Relaxed point defects in Cu2MgGeSe4 (Pmn21)

Each is one defect in a periodic cell, named by the atoms that it adds and removes. Nearby atoms may have rearranged, and its site needn't be the most stable one. Unless it was free, the lattice is the bulk crystal's, which may come from another functional.

One Se vacancy (Cu12Ge6Mg6Se23, charge -2), loosely relaxed in r2SCAN+rVV10:
47
Lattice="0 6.8304 -6.545 7.9962 0 -6.545 -7.9962 -6.8304 -6.545" pbc="T T T"
Se 0.011 -1.124 -17.162
Ge 0.044 1.048 -15.991
Se 0.036 -5.518 -14.011
Se 1.975 -2.267 -13.964
Se -1.92 -2.218 -13.929
Se -3.971 1.105 -13.915
Se 3.918 1.079 -13.895
Se 5.967 4.469 -13.936
Mg 0.074 -0.556 -13.399
Ge -3.954 -1.202 -13.128
Cu -1.895 -4.518 -13.045
Cu 2.101 2.242 -12.987
Cu -2.253 2.316 -12.921
Se -0.019 -1.086 -10.802
Se 1.84 -4.57 -10.705
Se -3.963 -1.332 -10.719
Se 3.917 -1.28 -10.668
Se 6.093 2.334 -10.704
Se 1.886 2.357 -10.659
Se 4.022 5.489 -10.69
Se -1.787 -4.581 -10.64
Se -1.912 2.366 -10.624
Mg -3.948 -5.755 -9.971
Cu -1.908 -2.301 -9.895
Cu 1.855 -2.311 -9.883
Mg -4.046 1.097 -9.929
Cu -6.017 -2.224 -9.805
Ge -0.008 1.105 -9.82
Mg 4.002 1.124 -9.809
Cu 1.98 4.633 -9.789
Cu 6.044 4.589 -9.772
Se -1.987 -2.451 -7.488
Se 1.881 -2.509 -7.498
Se -0.025 1.253 -7.397
Se 2.094 4.478 -7.405
Se 4.087 1.262 -7.262
Cu -5.934 -4.572 -6.572
Ge -3.983 -1.241 -6.579
Mg -0.016 -1.152 -6.558
Ge 3.93 -1.187 -6.627
Cu -2.104 2.2 -6.571
Cu 2.014 2.19 -6.554
Mg 0.015 5.755 -6.59
Se 1.92 2.339 -4.161
Se -0.032 -1.13 -4.003
Ge 0.007 1.168 -3.31
Cu -2.072 -2.179 -3.225

One Mg vacancy (Cu12Ge6Mg5Se24, charge -2), relaxed in r2SCAN+rVV10:
47
Lattice="0 6.8304 -6.545 7.9962 0 -6.545 -7.9962 -6.8304 -6.545" pbc="T T T"
Se -0.013 -1.124 -17.12
Ge 0.007 1.163 -16.385
Se 0.004 -5.517 -14.007
Se -2.089 -2.324 -13.954
Se 2.079 -2.327 -13.955
Se 0.001 1.335 -14.002
Se 5.916 4.47 -13.98
Se -3.975 1.132 -13.843
Se 3.997 1.118 -13.793
Cu -2.017 -4.597 -13.081
Ge -4.015 -1.164 -13.116
Mg 0.007 -1.052 -13.099
Cu -2.018 2.346 -13.122
Cu 2.031 2.336 -13.109
Se -1.893 -4.479 -10.68
Se 1.913 -4.48 -10.681
Se -3.997 -1.307 -10.715
Se 3.988 -1.341 -10.729
Se -1.885 2.333 -10.695
Se 1.897 2.339 -10.689
Se 6.102 2.313 -10.691
Se 3.991 5.508 -10.744
Se -0.009 -1.105 -10.555
Mg -4.012 -5.752 -9.889
Mg 3.982 1.065 -9.863
Cu -6.024 -2.258 -9.803
Mg -3.974 1.104 -9.815
Cu 1.886 4.635 -9.844
Cu 5.987 4.565 -9.814
Cu -2.01 -2.229 -9.713
Cu 1.991 -2.226 -9.711
Ge 0.002 1.174 -9.749
Se -0.001 1.086 -7.419
Se 2.089 4.465 -7.444
Se -1.986 -2.233 -7.345
Se 1.978 -2.241 -7.341
Se 3.998 1.094 -7.279
Ge -3.938 -1.206 -6.588
Ge 3.948 -1.232 -6.612
Cu -1.913 2.209 -6.574
Cu 1.916 2.2 -6.577
Mg -0.004 5.737 -6.626
Cu -5.975 -4.59 -6.53
Se -0.017 -1.094 -4.199
Se 1.891 2.331 -4.164
Cu -1.92 -2.203 -3.286
Ge -0.002 1.069 -3.327

One Ge vacancy (Cu12Ge5Mg6Se24, charge -4), relaxed in r2SCAN+rVV10:
47
Lattice="0 6.8304 -6.545 7.9962 0 -6.545 -7.9962 -6.8304 -6.545" pbc="T T T"
Se -0.004 -1.015 -16.972
Se 0.012 1.407 -14.11
Se 0.007 -5.475 -13.98
Se -2.086 -2.287 -14.022
Se 5.962 4.56 -13.926
Se -3.983 1.128 -13.847
Se 4.006 1.151 -13.836
Mg 0.02 -0.877 -13.22
Ge -3.97 -1.14 -13.103
Cu -2.046 -4.479 -13.013
Cu -1.903 2.142 -12.996
Cu 1.912 2.12 -12.974
Se -1.845 -4.547 -10.692
Se 1.756 -4.541 -10.684
Se -4.029 -1.26 -10.719
Se 3.997 -1.282 -10.749
Se 6.105 2.277 -10.711
Se 4.013 5.505 -10.726
Se 0.011 -1.167 -10.576
Se -1.962 2.33 -10.609
Se 1.924 2.354 -10.612
Mg -3.834 -5.703 -9.895
Cu -6.101 -2.281 -9.922
Cu -2.035 -2.339 -9.921
Ge -0.025 1.119 -9.871
Mg 4.009 1.078 -9.871
Mg -4.203 1.191 -9.916
Cu 6.092 4.558 -9.908
Cu 2.016 -2.375 -9.848
Cu 1.984 4.635 -9.775
Se -5.89 -2.301 -7.474
Se 0.011 1.239 -7.451
Se -2.112 -2.406 -7.449
Se 2.147 -2.424 -7.427
Se 2.066 4.538 -7.381
Se 4.014 1.14 -7.32
Ge -3.975 -1.162 -6.618
Mg 0.01 -1.201 -6.649
Ge 3.986 -1.15 -6.57
Cu -1.984 2.256 -6.568
Cu 2.005 2.246 -6.53
Cu -5.908 -4.507 -6.45
Mg 0.031 5.823 -6.317
Se -0.012 -1.158 -4.058
Se 1.96 2.258 -4.136
Ge 0.026 1.134 -3.263
Cu -2.017 -2.225 -3.235

One Ge vacancy (Cu12Ge5Mg6Se24, charge -2, atomic moments summing to 1.6 μB), relaxed in r2SCAN+rVV10:
47
Lattice="0 6.8304 -6.545 7.9962 0 -6.545 -7.9962 -6.8304 -6.545" pbc="T T T"
Se -0.01 -0.981 -16.975
Se -0.012 1.407 -14.238
Se 0.031 -5.483 -14.024
Se -2.08 -2.296 -13.979
Se 2.071 -2.29 -13.982
Se 5.959 4.541 -13.933
Se -3.953 1.122 -13.816
Se 3.981 1.143 -13.798
Mg 0.001 -0.826 -13.188
Ge -3.985 -1.16 -13.106
Cu -1.98 -4.544 -13.049
Cu -1.849 2.132 -13.004
Cu 1.84 2.133 -13.021
Se 1.779 -4.561 -10.739
Se -1.83 -4.513 -10.728
Se -4.011 -1.307 -10.707
Se 3.99 -1.309 -10.735
Se 6.117 2.32 -10.698
Se 4.001 5.51 -10.72
Se 0.002 -1.129 -10.566
Se -1.947 2.318 -10.615
Se 1.898 2.347 -10.639
Mg -3.836 -5.705 -9.87
Cu 1.996 -2.393 -9.883
Cu -2.02 -2.343 -9.872
Cu -6.101 -2.229 -9.891
Mg -4.175 1.15 -9.867
Mg 3.997 1.082 -9.86
Cu 6.078 4.586 -9.869
Ge -0.022 1.14 -9.826
Cu 1.979 4.614 -9.776
Se -2.117 -2.406 -7.422
Se 2.14 -2.419 -7.44
Se 0.007 1.262 -7.425
Se 2.066 4.526 -7.383
Se 4.026 1.126 -7.292
Ge -3.992 -1.167 -6.602
Mg 0.011 -1.185 -6.643
Ge 3.997 -1.175 -6.573
Cu -2.007 2.254 -6.554
Cu -5.914 -4.538 -6.501
Cu 2.023 2.244 -6.535
Mg 0.023 5.82 -6.366
Se -0.009 -1.146 -4.051
Se 1.96 2.315 -4.139
Ge 0.039 1.141 -3.303
Cu -2.007 -2.239 -3.247

One Ge vacancy (Cu12Ge5Mg6Se24, charge -3, atomic moments summing to 0.8 μB), relaxed in r2SCAN+rVV10:
47
Lattice="0 6.8304 -6.545 7.9962 0 -6.545 -7.9962 -6.8304 -6.545" pbc="T T T"
Se -0.028 -0.977 -16.971
Se -0.008 1.422 -14.165
Se 0.05 -5.488 -14.009
Se -2.082 -2.297 -13.999
Se 2.089 -2.29 -14.003
Se 5.954 4.552 -13.935
Se -3.97 1.124 -13.832
Se 3.991 1.158 -13.821
Mg 0.009 -0.842 -13.217
Cu -1.974 -4.537 -13.059
Ge -3.977 -1.156 -13.104
Cu -1.89 2.138 -12.985
Cu 1.877 2.131 -12.992
Se 1.727 -4.566 -10.696
Se -1.851 -4.507 -10.735
Se -4.021 -1.297 -10.705
Se 4 -1.289 -10.75
Se 6.112 2.28 -10.707
Se 4.013 5.496 -10.725
Se 0.017 -1.131 -10.577
Se -1.969 2.318 -10.601
Se 1.913 2.348 -10.621
Mg -3.832 -5.726 -9.88
Cu 2.008 -2.392 -9.885
Cu -2.014 -2.33 -9.884
Cu -6.113 -2.237 -9.901
Mg 4.005 1.077 -9.863
Mg -4.215 1.171 -9.891
Cu 6.094 4.552 -9.895
Ge -0.025 1.14 -9.842
Cu 1.984 4.623 -9.775
Se -2.119 -2.405 -7.423
Se 2.153 -2.42 -7.445
Se 0.01 1.247 -7.434
Se 2.066 4.532 -7.381
Se 4.025 1.139 -7.301
Mg 0.02 -1.199 -6.649
Ge 3.989 -1.16 -6.572
Ge -3.989 -1.149 -6.612
Cu -1.994 2.257 -6.565
Cu 2.012 2.247 -6.532
Cu -5.895 -4.513 -6.447
Mg 0.017 5.811 -6.334
Se -0.004 -1.157 -4.058
Se 1.962 2.292 -4.136
Ge 0.034 1.13 -3.29
Cu -2.009 -2.233 -3.245

One Ge vacancy (Cu12Ge5Mg6Se24, charge -1, atomic moments summing to 0.8 μB), relaxed in r2SCAN+rVV10:
47
Lattice="0 6.8304 -6.545 7.9962 0 -6.545 -7.9962 -6.8304 -6.545" pbc="T T T"
Se -0.01 -0.992 -16.964
Se -0.034 1.413 -14.28
Se 0.039 -5.485 -14.034
Se -2.077 -2.298 -13.968
Se 2.069 -2.295 -13.977
Se 5.958 4.533 -13.933
Se -3.933 1.122 -13.805
Se 3.943 1.144 -13.791
Mg -0.002 -0.821 -13.187
Cu -1.961 -4.557 -13.051
Ge -3.99 -1.175 -13.103
Cu -1.836 2.144 -12.996
Cu 1.796 2.145 -13.028
Se 1.751 -4.563 -10.751
Se -1.792 -4.505 -10.734
Se -4.016 -1.31 -10.697
Se 3.989 -1.31 -10.728
Se 6.127 2.32 -10.707
Se 4.008 5.512 -10.714
Se -0.004 -1.118 -10.564
Se -1.949 2.321 -10.608
Se 1.896 2.352 -10.639
Mg -3.814 -5.704 -9.867
Cu 1.986 -2.397 -9.906
Cu -2.023 -2.347 -9.883
Cu -6.099 -2.238 -9.883
Mg -4.184 1.155 -9.858
Cu 6.077 4.575 -9.864
Ge -0.016 1.147 -9.813
Mg 4.001 1.088 -9.85
Cu 1.983 4.618 -9.778
Se -2.115 -2.395 -7.428
Se 2.144 -2.408 -7.449
Se 0.001 1.275 -7.416
Se 2.064 4.525 -7.382
Se 4.036 1.123 -7.273
Ge -3.998 -1.17 -6.593
Mg 0.018 -1.174 -6.64
Ge 4.007 -1.183 -6.569
Cu -2.031 2.244 -6.563
Cu -5.911 -4.556 -6.504
Cu 2.028 2.241 -6.542
Mg 0.017 5.815 -6.371
Se 1.971 2.316 -4.144
Se -0.005 -1.145 -4.047
Ge 0.047 1.139 -3.315
Cu -2.003 -2.236 -3.249

One interstitial Se atom (Cu12Ge6Mg6Se25, charge -2), loosely relaxed in r2SCAN+rVV10:
49
Lattice="0 6.8304 -6.545 7.9962 0 -6.545 -7.9962 -6.8304 -6.545" pbc="T T T"
Se 0.05 -2.106 -17.251
Se 1.037 0.369 -17.26
Ge -1.007 0.521 -15.971
Se 0.119 -5.45 -14.03
Se -2.014 -2.332 -13.968
Se 4.052 1.206 -13.906
Se 0.049 1.444 -13.886
Se 5.988 4.594 -13.939
Se -3.932 1.155 -13.844
Ge -3.917 -1.136 -13.126
Mg 0.045 -0.959 -13.136
Cu 2.121 2.324 -13.064
Cu -1.872 -4.552 -13.023
Cu -1.971 2.267 -12.987
Se 2.086 -4.105 -10.878
Se -3.915 -1.275 -10.75
Se 4.054 -1.267 -10.765
Se 6.042 2.101 -10.752
Se -2 -4.349 -10.674
Se 1.916 2.35 -10.673
Se 4.011 5.365 -10.725
Se 0.009 -1.071 -10.557
Se -1.964 2.348 -10.606
Cu -5.73 -2.602 -9.959
Mg -3.839 -5.883 -9.852
Mg -4.203 1.15 -9.944
Ge -0.03 1.206 -9.866
Cu -1.958 -2.153 -9.754
Cu 2.033 -2.007 -9.76
Mg 3.934 1.041 -9.797
Cu 5.92 4.353 -9.785
Cu 1.968 4.586 -9.755
Se -5.868 -2.146 -7.623
Se 0.054 1.358 -7.475
Se -2.067 -2.298 -7.386
Se 2.124 -2.262 -7.412
Se 2.148 4.537 -7.389
Se 4.13 1.144 -7.261
Cu -5.834 -4.322 -6.689
Ge -3.975 -1.079 -6.62
Mg 0.016 -1.031 -6.564
Cu 2.107 2.229 -6.604
Cu -1.959 2.31 -6.594
Ge 4.05 -1.149 -6.549
Mg 0.12 5.872 -6.399
Se 2.044 1.978 -4.23
Se -0.008 -1.192 -4
Ge 0.02 1.099 -3.303
Cu -2.011 -2.233 -3.22

One interstitial Se atom (Cu12Ge6Mg6Se25, charge -1, atomic moments summing to 0.7 μB), loosely relaxed in r2SCAN+rVV10:
49
Lattice="0 6.8304 -6.545 7.9962 0 -6.545 -7.9962 -6.8304 -6.545" pbc="T T T"
Se 1.277 0.635 -17.308
Se -0.222 -1.831 -17.055
Ge -0.783 0.547 -16.054
Se 0.13 -5.437 -14.037
Se -2.065 -2.364 -13.98
Se -3.887 1.12 -13.869
Se 4.069 1.196 -13.91
Se 0.047 1.368 -13.853
Se 6.026 4.612 -13.909
Cu -1.885 -4.585 -13.069
Ge -3.947 -1.168 -13.124
Mg 0.025 -1.047 -13.112
Cu 2.119 2.263 -13.065
Cu -1.955 2.25 -12.966
Se 2.31 -4.004 -10.978
Se -3.886 -1.354 -10.754
Se 4.086 -1.312 -10.768
Se 5.998 2.013 -10.794
Se -1.996 -4.459 -10.716
Se 1.925 2.328 -10.678
Se 3.986 5.459 -10.697
Se -1.913 2.347 -10.594
Se -0.003 -1.114 -10.54
Cu -5.95 -2.352 -10.007
Mg -3.987 -5.774 -9.878
Mg -4.11 1.097 -9.941
Ge -0.009 1.176 -9.856
Cu -1.943 -2.276 -9.754
Mg 3.901 0.99 -9.773
Cu 5.695 4.107 -9.773
Cu 2.042 -1.971 -9.735
Cu 1.995 4.559 -9.734
Se -5.858 -2.113 -7.622
Se 0.052 1.321 -7.476
Se -2.053 -2.333 -7.384
Se 2.146 -2.305 -7.401
Se 2.091 4.534 -7.358
Se 4.092 1.117 -7.242
Cu -5.779 -4.325 -6.806
Ge -3.945 -1.085 -6.624
Mg 0.035 -1.065 -6.566
Cu 2.082 2.232 -6.604
Cu -1.95 2.325 -6.633
Ge 4.058 -1.17 -6.531
Mg 0.128 5.923 -6.319
Se 1.915 2.19 -4.223
Se 0.034 -1.189 -3.997
Ge -0.005 1.097 -3.307
Cu -1.961 -2.229 -3.193

One interstitial Mg atom (Cu12Ge6Mg7Se24, charge +2), relaxed in r2SCAN+rVV10:
49
Lattice="0 6.8304 -6.545 7.9962 0 -6.545 -7.9962 -6.8304 -6.545" pbc="T T T"
Se -0.016 -1.186 -17.097
Ge 0.016 1.077 -16.407
Se 0.023 1.668 -14.111
Se 0.018 -5.585 -14.022
Se 5.917 4.475 -13.992
Se -1.966 -2.275 -13.915
Se 1.961 -2.282 -13.918
Se -3.915 1.068 -13.874
Se 4.015 1.115 -13.826
Cu -2.037 -4.665 -13.175
Mg -0.009 -0.617 -13.217
Ge -3.991 -1.203 -13.083
Cu -2.036 2.257 -13.062
Cu 2.089 2.277 -13.083
Mg 0.029 -3.348 -12.149
Se 4.014 5.462 -10.76
Se -1.891 -4.543 -10.731
Se 1.931 -4.547 -10.743
Se -4.021 -1.357 -10.705
Se 3.964 -1.366 -10.726
Se 1.928 2.346 -10.715
Se 6.086 2.319 -10.685
Se -1.873 2.352 -10.701
Se -0.043 -1.099 -10.64
Mg -4.07 -5.825 -9.902
Mg 3.993 1.042 -9.87
Cu -6.044 -2.272 -9.776
Cu -1.997 -2.273 -9.823
Cu 1.913 -2.256 -9.845
Mg -3.9 1.038 -9.841
Ge 0.031 1.237 -9.82
Cu 5.998 4.545 -9.784
Cu 1.978 4.599 -9.838
Se 2.155 4.455 -7.461
Se -2.168 -2.337 -7.438
Se 2.111 -2.309 -7.448
Se -0.004 1.316 -7.448
Se 3.963 1.113 -7.3
Cu -5.899 -4.671 -6.641
Ge 4.03 -1.176 -6.601
Mg -0.021 -1.105 -6.611
Mg 0.039 5.658 -6.596
Ge -4.032 -1.157 -6.545
Cu -1.999 2.25 -6.526
Cu 1.988 2.244 -6.523
Se 1.897 2.34 -4.15
Se -0.013 -1.138 -4.029
Ge -0.007 1.145 -3.354
Cu -2.009 -2.232 -3.278

Se in place of one Cu atom (Cu11Ge6Mg6Se25, charge +1), loosely relaxed in r2SCAN+rVV10:
48
Lattice="0 6.8304 -6.545 7.9962 0 -6.545 -7.9962 -6.8304 -6.545" pbc="T T T"
Se -0.057 -1.147 -17.139
Ge -0.097 1.085 -16.328
Se 0.052 -5.441 -14.139
Se -2.148 -2.457 -13.995
Se 2.063 -2.19 -14.02
Se -3.705 0.969 -13.955
Se 0.072 1.24 -13.951
Se 5.886 4.538 -13.983
Se 4.051 1.134 -13.83
Ge -4.041 -1.292 -13.17
Cu -1.947 -4.736 -13.112
Mg -0.143 -1.14 -13.083
Cu 2.065 2.234 -13.083
Cu -1.869 2.252 -13.068
Se -4.071 -1.377 -10.78
Se 6.037 2.346 -10.767
Se -1.877 -4.483 -10.734
Se 3.965 -1.298 -10.706
Se -1.872 2.345 -10.699
Se 1.918 2.347 -10.714
Se 3.963 5.53 -10.727
Se -0.065 -1.128 -10.536
Se 1.974 -4.488 -10.24
Mg -4.06 -5.699 -9.993
Ge 0.025 1.18 -9.859
Cu 1.932 4.603 -9.851
Cu -6.104 -2.301 -9.845
Cu -2.074 -2.257 -9.816
Mg -3.818 0.955 -9.822
Mg 3.99 1.105 -9.838
Cu 5.947 4.553 -9.831
Cu 1.947 -2.097 -9.727
Se -0.007 1.324 -7.49
Se 2.003 4.499 -7.469
Se -2.136 -2.361 -7.436
Se 2.073 -2.328 -7.367
Se 3.985 1.121 -7.267
Ge 3.982 -1.157 -6.56
Mg -0.044 -1.068 -6.626
Cu -1.983 2.306 -6.597
Cu 1.994 2.258 -6.595
Mg -0.051 5.873 -6.648
Ge -3.968 -1.114 -6.537
Se -5.342 -4.312 -5.998
Se 1.817 2.322 -4.218
Se -0.063 -1.142 -4.07
Ge -0.104 1.135 -3.367
Cu -2.037 -2.243 -3.271

Se in place of one Mg atom (Cu12Ge6Mg5Se25, charge -2), loosely relaxed in r2SCAN+rVV10:
48
Lattice="0 6.8304 -6.545 7.9962 0 -6.545 -7.9962 -6.8304 -6.545" pbc="T T T"
Se -0.027 -1.11 -17.124
Ge 0.082 1.158 -16.379
Se 0.121 1.235 -14.01
Se 5.953 4.507 -13.955
Se 0.078 -5.459 -13.935
Se -2.224 -2.362 -13.936
Se 1.808 -2.32 -13.899
Se 4.124 1.141 -13.798
Se -3.818 1.182 -13.746
Ge -4.153 -1.133 -13.173
Cu -1.972 -4.619 -13.056
Mg -0.227 -1.073 -13.053
Cu 2.126 2.26 -13.129
Cu -1.66 2.526 -13.01
Se -4.064 -1.3 -10.773
Se -1.828 -4.499 -10.679
Se 1.979 -4.462 -10.656
Se 4.049 -1.316 -10.722
Se 1.975 2.355 -10.722
Se 3.995 5.58 -10.684
Se -1.852 2.367 -10.628
Se 6.17 2.357 -10.641
Se 0.064 -1.039 -10.531
Cu -1.939 -2.185 -10.042
Mg 4.054 1.098 -9.851
Cu 1.871 4.649 -9.893
Mg -3.956 -5.688 -9.779
Mg -3.94 1.071 -9.828
Cu 5.977 4.601 -9.774
Cu -6.054 -2.208 -9.74
Cu 2.063 -2.196 -9.716
Ge 0.075 1.251 -9.73
Se -2.848 -2.615 -7.807
Se 1.98 4.447 -7.492
Se 2.096 -2.291 -7.35
Se 0.092 1.183 -7.405
Se 4.039 1.13 -7.272
Se -0.612 -2.129 -7.013
Ge 4.011 -1.169 -6.552
Ge -4.252 -1.124 -6.556
Mg -0.004 5.79 -6.607
Cu -5.876 -4.59 -6.509
Cu -1.802 2.284 -6.503
Cu 2.004 2.261 -6.518
Se -0.009 -1.017 -4.226
Se 1.974 2.385 -4.114
Ge 0.087 1.12 -3.259
Cu -1.832 -2.159 -3.231

Se in place of one Mg atom (Cu12Ge6Mg5Se25, charge -1, atomic moments summing to 0.7 μB), loosely relaxed in r2SCAN+rVV10:
48
Lattice="0 6.8304 -6.545 7.9962 0 -6.545 -7.9962 -6.8304 -6.545" pbc="T T T"
Se -0.01 -1.098 -17.104
Ge 0.029 1.194 -16.407
Se 0.067 -5.498 -14.004
Se -2.165 -2.328 -13.98
Se 0.055 1.393 -14.025
Se 1.835 -2.278 -13.913
Se 5.949 4.484 -13.945
Se -3.867 1.148 -13.767
Se 4.077 1.116 -13.826
Ge -4.099 -1.149 -13.18
Cu 2.129 2.336 -13.195
Cu -1.959 -4.594 -13.141
Mg -0.186 -0.967 -13.092
Cu -1.537 2.814 -12.9
Se -1.874 -4.505 -10.754
Se 4.02 -1.37 -10.762
Se -4.06 -1.316 -10.795
Se 1.961 2.296 -10.766
Se 1.931 -4.47 -10.709
Se 6.122 2.311 -10.708
Se 4.043 5.573 -10.748
Se 0.081 -1.08 -10.555
Se -1.869 2.295 -10.603
Cu -1.934 -2.183 -10.093
Mg 4.024 1.033 -9.884
Mg -4.01 1.056 -9.855
Mg -3.978 -5.705 -9.794
Cu -6.04 -2.222 -9.755
Cu 2.132 4.482 -9.806
Cu 6 4.567 -9.822
Cu 2.063 -2.248 -9.708
Ge 0.076 1.19 -9.749
Se -2.713 -2.616 -7.872
Se 2.068 -2.226 -7.352
Se 0.078 1.185 -7.42
Se 2.03 4.423 -7.429
Se 4.056 1.111 -7.313
Cu -5.899 -4.567 -6.58
Ge -4.159 -1.183 -6.625
Ge 4.01 -1.187 -6.611
Cu -1.857 2.231 -6.571
Mg -0.001 5.768 -6.588
Cu 2.031 2.18 -6.537
Se -0.903 -1.638 -6.173
Se 1.945 2.364 -4.143
Se 0.12 -1.18 -3.898
Ge 0.042 1.166 -3.309
Cu -1.95 -2.229 -3.241

Cu in place of one Se atom (Cu13Ge6Mg6Se23, charge -1), loosely relaxed in r2SCAN+rVV10:
48
Lattice="0 6.8304 -6.545 7.9962 0 -6.545 -7.9962 -6.8304 -6.545" pbc="T T T"
Se 0.011 -1.189 -17.257
Ge 0.007 1.079 -16.358
Cu 0.003 2.308 -14.341
Se 0.042 -5.481 -14.052
Se 1.926 -2.114 -13.983
Se -1.892 -2.049 -13.963
Se -3.887 1.188 -13.875
Se 5.907 4.486 -13.936
Se 3.855 1.107 -13.785
Cu -1.925 -4.358 -13.251
Mg 0.052 -0.205 -13.208
Ge -3.925 -1.11 -13.118
Cu -1.909 2.145 -12.875
Cu 1.859 2.116 -12.851
Se 1.905 -4.56 -10.865
Se -1.871 -4.538 -10.854
Se 3.897 -1.356 -10.714
Se -3.918 -1.338 -10.723
Se 0.002 -1.086 -10.657
Se 6.079 2.335 -10.674
Se 4.001 5.497 -10.748
Se -1.927 2.308 -10.531
Se 1.885 2.337 -10.513
Mg -3.935 -5.743 -9.936
Cu -1.863 -2.376 -9.81
Cu 1.827 -2.428 -9.778
Cu -5.984 -2.167 -9.828
Mg 4.012 1.037 -9.832
Mg -4.096 1.063 -9.845
Cu 6.024 4.63 -9.799
Cu 1.976 4.653 -9.779
Ge -0.018 1.106 -9.724
Se -2.043 -2.502 -7.408
Se 1.973 -2.539 -7.385
Se 2.185 4.502 -7.405
Se 4.08 1.196 -7.276
Se -0.03 1.269 -7.338
Cu -5.913 -4.44 -6.733
Mg 0.041 5.761 -6.683
Ge -4.033 -1.213 -6.582
Ge 3.962 -1.157 -6.619
Mg -0.022 -1.178 -6.549
Cu -2.116 2.211 -6.531
Cu 2.039 2.214 -6.524
Se 1.931 2.35 -4.141
Se -0.045 -1.137 -3.984
Ge 0.013 1.175 -3.331
Cu -2.091 -2.212 -3.233

Cu in place of one Se atom (Cu13Ge6Mg6Se23, charge -3), loosely relaxed in r2SCAN+rVV10:
48
Lattice="0 6.8304 -6.545 7.9962 0 -6.545 -7.9962 -6.8304 -6.545" pbc="T T T"
Se -0.007 -1.022 -17.18
Ge -0.101 1.289 -16.259
Se -0.008 -5.514 -14.059
Cu 0.01 2.264 -14.124
Se 1.729 -2.19 -13.988
Se -1.896 -1.989 -13.948
Se -4.01 1.222 -13.917
Se 5.979 4.442 -13.885
Se 4.018 0.939 -13.741
Cu -1.956 -4.329 -13.353
Mg 0.184 -0.232 -13.199
Ge -3.956 -1.075 -13.134
Cu 1.982 1.845 -12.894
Cu -2.118 2.178 -12.86
Se -1.957 -4.504 -10.979
Se 1.877 -4.501 -10.787
Se -4.001 -1.246 -10.723
Se 0.035 -1.085 -10.67
Se 6.095 2.393 -10.653
Se 3.993 5.536 -10.748
Se 3.884 -1.306 -10.583
Se 1.91 2.361 -10.557
Se -1.936 2.335 -10.534
Mg -3.96 -5.703 -9.985
Cu -1.967 -2.296 -10.041
Cu -6.046 -2.137 -9.806
Ge 0.009 1.116 -9.774
Mg 4.012 1.073 -9.846
Cu 1.959 4.673 -9.802
Cu 6.027 4.715 -9.788
Cu 1.887 -2.33 -9.673
Mg -4.118 1.136 -9.733
Se -1.554 -2.738 -7.717
Se 0.032 1.233 -7.37
Se 2.137 4.535 -7.409
Se 1.987 -2.722 -7.318
Se 4.067 1.227 -7.312
Ge 3.947 -1.205 -6.67
Cu -6.021 -4.465 -6.64
Ge -3.981 -1.546 -6.585
Mg 0.077 -1.217 -6.603
Mg 0.023 5.774 -6.596
Cu -2.026 2.149 -6.494
Cu 2.051 2.247 -6.54
Se 1.908 2.402 -4.16
Se -0.066 -1.123 -4.03
Ge 0.009 1.183 -3.342
Cu -2.091 -2.195 -3.174

Cu in place of one Se atom (Cu13Ge6Mg6Se23, charge -2, atomic moments summing to 0.7 μB), loosely relaxed in r2SCAN+rVV10:
48
Lattice="0 6.8304 -6.545 7.9962 0 -6.545 -7.9962 -6.8304 -6.545" pbc="T T T"
Se 0.007 -1.085 -17.192
Ge -0.073 1.212 -16.283
Cu -0.025 2.299 -14.176
Se 0.013 -5.498 -14.055
Se 1.871 -2.16 -13.986
Se -1.884 -2.031 -13.953
Se -3.981 1.172 -13.916
Se 5.966 4.476 -13.907
Se 3.926 1.056 -13.798
Cu -1.955 -4.362 -13.311
Mg 0.173 -0.254 -13.207
Ge -3.933 -1.115 -13.123
Cu 1.939 1.975 -12.869
Cu -2.099 2.119 -12.852
Se -1.932 -4.522 -10.928
Se 1.868 -4.52 -10.817
Se -3.952 -1.293 -10.721
Se 0.022 -1.089 -10.669
Se 6.081 2.368 -10.671
Se 4.001 5.515 -10.746
Se 3.885 -1.317 -10.644
Se -1.935 2.335 -10.532
Se 1.882 2.356 -10.538
Mg -3.963 -5.722 -9.979
Cu -1.914 -2.338 -9.93
Cu -6.011 -2.158 -9.818
Mg -4.114 1.108 -9.82
Ge -0.015 1.106 -9.757
Mg 4.002 1.066 -9.844
Cu 1.967 4.668 -9.791
Cu 6.031 4.669 -9.79
Cu 1.872 -2.365 -9.726
Se -1.735 -2.671 -7.556
Se -0.014 1.25 -7.361
Se 2.163 4.507 -7.407
Se 2.003 -2.621 -7.35
Se 4.06 1.206 -7.299
Cu -5.973 -4.457 -6.675
Ge -3.958 -1.343 -6.597
Mg 0.055 -1.192 -6.574
Ge 3.972 -1.184 -6.641
Mg 0.051 5.776 -6.615
Cu -2.085 2.187 -6.525
Cu 2.033 2.22 -6.538
Se 1.905 2.38 -4.156
Se -0.055 -1.124 -4.008
Ge 0.001 1.18 -3.335
Cu -2.097 -2.186 -3.2
